Relaxed surfaces of Ag2Br (Cmcm)

Miller indices refer to the conventional cell with roughly a = 4.2 Å, b = 16.3 Å, c = 4.2 Å. A slab's termination, or an adsorbate's site, needn't be the most stable one. Unless it was free, the lattice is the bulk crystal's, which may come from another functional.

A (010) slab (8 Ag and 4 Br atoms), relaxed in r2SCAN+rVV10:
12
Lattice="4.0787 0 0 0 4.0487 0 0 0 28.5262" pbc="T T F"
Br 3.059 0 7.196
Ag 1.02 0 9.112
Ag 3.059 2.024 9.109
Ag 3.059 0 11.159
Ag 1.02 2.024 11.161
Br 1.02 0 13.069
Br 3.059 2.024 15.457
Ag 3.059 0 17.365
Ag 1.02 2.024 17.367
Ag 1.02 0 19.418
Ag 3.059 2.024 19.414
Br 1.02 2.024 21.33
